Relaxed structures: FrK2NbO4

Films of FrK2NbO4 with (100) faces were cut to different thicknesses. Each has the bulk's composition, and bare surfaces. Indices refer to the conventional cell of the ordered crystal (I-42m). The in-plane lattice was held at the bulk's, and all atoms relaxed.

The (100) surface of FrK2NbO4 (I-42m), 6.5 Å film, relaxed in HSE06:
16
Lattice="6.5229 0 0 0 8.4255 0 0 0 18.4038" pbc="T T F"
Fr 3.261 4.213 6.761
O 3.835 1.424 6.88
O 2.687 7.001 6.88
Nb 3.261 0 7.863
K 6.19 1.746 8.065
K 0.333 6.679 8.065
O 1.82 0.455 8.956
O 4.703 7.971 8.956
O 5.081 3.758 9.447
O 1.442 4.668 9.447
K 2.929 2.466 10.338
K 3.594 5.959 10.338
Nb 0 4.213 10.541
O 0.574 2.788 11.523
O 5.949 5.637 11.523
Fr 0 0 11.643

The (100) surface of FrK2NbO4 (I-42m), 6.5 Å film, relaxed in PBEsol:
16
Lattice="6.4853 0 0 0 8.1837 0 0 0 18.4038" pbc="T T F"
O 3.9 1.376 6.788
O 2.585 6.807 6.788
Fr 3.243 4.092 7.001
Nb 3.243 0 7.797
K 6.173 1.728 7.968
K 0.313 6.455 7.968
O 1.814 0.535 8.894
O 4.671 7.649 8.894
O 5.057 3.557 9.51
O 1.429 4.627 9.51
K 2.93 2.364 10.436
K 3.555 5.82 10.436
Nb 0 4.092 10.607
Fr 0 0 11.403
O 0.657 2.715 11.616
O 5.828 5.468 11.616

The (100) surface of FrK2NbO4 (I-42m), 6.5 Å film, relaxed in r2SCAN:
16
Lattice="6.5332 0 0 0 8.2398 0 0 0 18.4038" pbc="T T F"
O 3.935 1.371 6.78
O 2.599 6.868 6.78
Fr 3.267 4.12 6.944
Nb 3.267 0 7.789
K 6.226 1.735 7.966
K 0.307 6.505 7.966
O 1.841 0.543 8.889
O 4.693 7.697 8.889
O 5.107 3.577 9.515
O 1.426 4.663 9.515
K 2.96 2.385 10.437
K 3.573 5.855 10.437
Nb 0 4.12 10.614
Fr 0 0 11.459
O 0.668 2.749 11.624
O 5.865 5.491 11.624

The (100) surface of FrK2NbO4 (I-42m), 9.7 Å film, relaxed in HSE06:
24
Lattice="6.5229 0 0 0 8.4255 0 0 0 21.6464" pbc="T T F"
O 4.002 1.378 6.638
O 2.521 7.048 6.638
Fr 3.261 4.213 7.502
Nb 3.261 0 7.59
K 6.305 1.807 7.655
K 0.218 6.619 7.655
O 1.936 0.72 8.683
O 4.586 7.706 8.683
O 5.44 3.169 9.745
O 1.083 5.256 9.745
Fr 0 0 10.823
K 3.261 1.931 10.823
Nb 0 4.213 10.823
K 3.261 6.495 10.823
O 1.083 3.169 11.901
O 5.44 5.256 11.901
O 4.586 0.72 12.964
O 1.936 7.706 12.964
K 0.218 1.807 13.991
K 6.305 6.619 13.991
Nb 3.261 0 14.057
Fr 3.261 4.213 14.144
O 2.521 1.378 15.008
O 4.002 7.048 15.008

The (100) surface of FrK2NbO4 (I-42m), 9.7 Å film, relaxed in PBEsol:
24
Lattice="6.4853 0 0 0 8.1837 0 0 0 21.6464" pbc="T T F"
O 4.015 1.361 6.65
O 2.47 6.822 6.65
Nb 3.243 0 7.614
K 6.291 1.788 7.646
Fr 3.243 4.092 7.615
K 0.194 6.396 7.646
O 1.929 0.762 8.71
O 4.557 7.422 8.71
O 5.393 3.049 9.739
O 1.092 5.135 9.739
Fr 0 0 10.823
K 3.243 1.883 10.823
Nb 0 4.092 10.823
K 3.243 6.301 10.823
O 1.092 3.049 11.908
O 5.393 5.135 11.908
O 4.557 0.762 12.937
O 1.929 7.422 12.937
Nb 3.243 0 14.032
K 0.194 1.788 14
Fr 3.243 4.092 14.031
K 6.291 6.396 14
O 2.47 1.361 14.997
O 4.015 6.822 14.997

The (100) surface of FrK2NbO4 (I-42m), 9.7 Å film, relaxed in r2SCAN:
24
Lattice="6.5332 0 0 0 8.2398 0 0 0 21.6464" pbc="T T F"
O 4.073 1.339 6.63
O 2.461 6.901 6.63
Nb 3.267 0 7.598
K 6.359 1.811 7.622
Fr 3.267 4.12 7.586
K 0.174 6.429 7.622
O 1.972 0.8 8.693
O 4.562 7.44 8.693
O 5.444 3.074 9.737
O 1.089 5.166 9.737
Fr 0 0 10.823
K 3.267 1.91 10.823
Nb 0 4.12 10.823
K 3.267 6.33 10.823
O 1.089 3.074 11.91
O 5.444 5.166 11.91
O 4.562 0.8 12.954
O 1.972 7.44 12.954
Nb 3.267 0 14.048
K 0.174 1.811 14.025
K 6.359 6.429 14.025
Fr 3.267 4.12 14.06
O 2.461 1.339 15.017
O 4.073 6.901 15.017

The (100) surface of FrK2NbO4 (I-42m), 13.0 Å film, relaxed in HSE06:
32
Lattice="6.5229 0 0 0 8.4255 0 0 0 24.889" pbc="T T F"
O 3.889 1.417 6.715
O 2.634 7.009 6.715
Fr 3.261 4.213 7.318
Nb 3.261 0 7.677
K 6.215 1.742 7.849
K 0.308 6.684 7.849
O 1.85 0.54 8.776
O 4.673 7.886 8.776
O 5.27 3.383 9.703
O 1.253 5.043 9.703
K 3.15 2.039 10.661
K 3.372 6.387 10.661
Nb 0 4.213 10.782
Fr 0 0 11.227
O 0.871 2.983 11.85
O 5.652 5.442 11.85
O 4.132 1.23 13.039
O 2.39 7.196 13.039
Fr 3.261 4.213 13.662
Nb 3.261 0 14.107
K 6.412 2.174 14.228
K 0.111 6.252 14.228
O 2.008 0.83 15.186
O 4.514 7.595 15.186
O 5.112 3.673 16.113
O 1.411 4.752 16.113
K 2.954 2.471 17.041
K 3.569 5.954 17.041
Nb 0 4.213 17.212
Fr 0 0 17.571
O 0.627 2.796 18.174
O 5.896 5.63 18.174

The (100) surface of FrK2NbO4 (I-42m), 13.0 Å film, relaxed in PBEsol:
32
Lattice="6.4853 0 0 0 8.1837 0 0 0 24.889" pbc="T T F"
O 3.893 1.405 6.707
O 2.593 6.778 6.707
Fr 3.243 4.092 7.456
Nb 3.243 0 7.688
K 6.198 1.716 7.824
K 0.287 6.467 7.824
O 1.83 0.561 8.791
O 4.656 7.623 8.791
O 5.25 3.223 9.72
O 1.235 4.961 9.72
K 3.144 1.966 10.688
K 3.341 6.218 10.688
Nb 0 4.092 10.805
Fr 0 0 11.175
O 0.916 2.89 11.881
O 5.569 5.293 11.881
O 4.159 1.202 13.008
O 2.326 6.982 13.008
Fr 3.243 4.092 13.714
Nb 3.243 0 14.084
K 6.387 2.126 14.201
K 0.098 6.058 14.201
O 2.008 0.869 15.169
O 4.478 7.315 15.169
O 5.072 3.531 16.098
O 1.413 4.653 16.098
K 2.955 2.375 17.065
K 3.53 5.808 17.065
Nb 0 4.092 17.201
Fr 0 0 17.433
O 0.65 2.687 18.182
O 5.835 5.497 18.182

The (100) surface of FrK2NbO4 (I-42m), 13.0 Å film, relaxed in r2SCAN:
32
Lattice="6.5332 0 0 0 8.2398 0 0 0 24.889" pbc="T T F"
O 3.938 1.395 6.661
O 2.595 6.845 6.661
Fr 3.267 4.12 7.413
Nb 3.267 0 7.641
K 6.251 1.73 7.782
K 0.282 6.51 7.782
O 1.862 0.586 8.745
O 4.671 7.654 8.745
O 5.3 3.245 9.708
O 1.233 4.995 9.708
K 3.167 1.982 10.678
K 3.366 6.257 10.678
Nb 0 4.12 10.793
Fr 0 0 11.16
O 0.918 2.919 11.869
O 5.615 5.321 11.869
O 4.185 1.201 13.02
O 2.348 7.039 13.02
Fr 3.267 4.12 13.729
Nb 3.267 0 14.096
K 6.434 2.137 14.211
K 0.1 6.102 14.211
O 2.033 0.875 15.181
O 4.5 7.365 15.181
O 5.129 3.534 16.144
O 1.404 4.706 16.144
K 2.985 2.39 17.107
K 3.548 5.85 17.107
Nb 0 4.12 17.248
Fr 0 0 17.476
O 0.671 2.725 18.228
O 5.862 5.515 18.228

The (100) surface of FrK2NbO4 (I-42m), 16.2 Å film, relaxed in HSE06:
40
Lattice="6.5229 0 0 0 8.4255 0 0 0 28.1317" pbc="T T F"
O 3.901 1.415 6.665
O 2.622 7.011 6.665
Fr 3.261 4.213 7.369
Nb 3.261 0 7.627
K 6.248 1.739 7.721
K 0.275 6.686 7.721
O 1.865 0.575 8.722
O 4.658 7.851 8.722
O 5.377 3.241 9.672
O 1.146 5.185 9.672
K 3.224 2.017 10.708
Nb 0 4.213 10.748
K 3.299 6.409 10.708
Fr 0 0 11.05
O 1.019 3.106 11.823
O 5.504 5.319 11.823
O 4.319 1.073 12.997
O 2.204 7.352 12.997
Nb 3.261 0 14.066
K 0 2.156 14.066
Fr 3.261 4.213 14.066
K 0 6.269 14.066
O 2.204 1.073 15.134
O 4.319 7.352 15.134
O 5.504 3.106 16.309
O 1.019 5.319 16.309
Fr 0 0 17.082
K 3.299 2.017 17.424
Nb 0 4.213 17.384
K 3.224 6.409 17.424
O 1.146 3.241 18.46
O 5.377 5.185 18.46
O 4.658 0.575 19.41
O 1.865 7.851 19.41
K 0.275 1.739 20.411
K 6.248 6.686 20.411
Nb 3.261 0 20.505
Fr 3.261 4.213 20.762
O 2.622 1.415 21.467
O 3.901 7.011 21.467

The (100) surface of FrK2NbO4 (I-42m), 16.2 Å film, relaxed in r2SCAN:
40
Lattice="6.5332 0 0 0 8.2398 0 0 0 28.1317" pbc="T T F"
O 3.964 1.387 6.627
O 2.569 6.853 6.627
Fr 3.267 4.12 7.477
Nb 3.267 0 7.606
K 6.292 1.731 7.664
K 0.242 6.508 7.664
O 1.888 0.642 8.705
O 4.646 7.598 8.705
O 5.4 3.118 9.676
O 1.134 5.122 9.676
K 3.233 1.967 10.719
K 3.301 6.273 10.719
Nb 0 4.12 10.758
Fr 0 0 11.011
O 1.046 3.029 11.838
O 5.487 5.211 11.838
O 4.332 1.077 12.991
O 2.201 7.163 12.991
Nb 3.267 0 14.066
K 0 2.104 14.066
Fr 3.267 4.12 14.066
K 0 6.136 14.066
O 2.201 1.077 15.141
O 4.332 7.163 15.141
O 5.487 3.029 16.293
O 1.046 5.211 16.293
Fr 0 0 17.12
K 3.301 1.967 17.412
Nb 0 4.12 17.374
K 3.233 6.273 17.412
O 1.134 3.118 18.455
O 5.4 5.122 18.455
O 4.646 0.642 19.426
O 1.888 7.598 19.426
Nb 3.267 0 20.526
K 0.242 1.731 20.467
K 6.292 6.508 20.467
Fr 3.267 4.12 20.654
O 2.569 1.387 21.505
O 3.964 6.853 21.505
